Relaxed structures: Im-3m Cr(100) on P213 RuSi(100)

5 cells of Cr(100) on 2 of RuSi(100), with [02-1] along [011]; the film is strained by +0.8% and +0.8% in the plane and −0.8% along its normal. The learned potential PET-MAD placed the film on the substrate, for up to three pairs of terminations. DFT then relaxed up to 6 Å on each side of the interface, with the rest of the substrate held and the rest of the film rigid, and the same atoms of each slab alone.

The strained slab of Im-3m Cr(100) alone (Cr40), relaxed in r2SCAN+rVV10:
40
Lattice="4.7012 4.7012 0 -4.7012 4.7012 0 0 0 24" pbc="T T F"
Cr 0.831 1.597 6.839
Cr -2.93 3.478 6.839
Cr -0.109 4.418 6.839
Cr 2.711 5.358 6.839
Cr -1.05 7.239 6.839
Cr -1.05 2.537 8.293
Cr 1.771 3.478 8.293
Cr -1.99 5.358 8.293
Cr 0.831 6.298 8.293
Cr -0.109 9.119 8.293
Cr 0.831 1.597 9.783
Cr -2.93 3.478 9.783
Cr -0.109 4.418 9.783
Cr 2.711 5.358 9.783
Cr -1.05 7.239 9.783
Cr -1.05 2.537 11.256
Cr 1.771 3.478 11.256
Cr -1.99 5.358 11.256
Cr 0.831 6.298 11.256
Cr -0.109 9.119 11.256
Cr 0.831 1.597 12.731
Cr -2.93 3.478 12.731
Cr -0.109 4.418 12.731
Cr 2.711 5.358 12.731
Cr -1.05 7.239 12.731
Cr -1.05 2.537 14.194
Cr 1.771 3.478 14.194
Cr -1.99 5.358 14.194
Cr 0.831 6.298 14.194
Cr -0.109 9.119 14.194
Cr 0.831 1.597 15.657
Cr -2.93 3.478 15.657
Cr -0.109 4.418 15.657
Cr 2.711 5.358 15.657
Cr -1.05 7.239 15.657
Cr -1.05 2.537 17.12
Cr 1.771 3.478 17.12
Cr -1.99 5.358 17.12
Cr 0.831 6.298 17.12
Cr -0.109 9.119 17.12
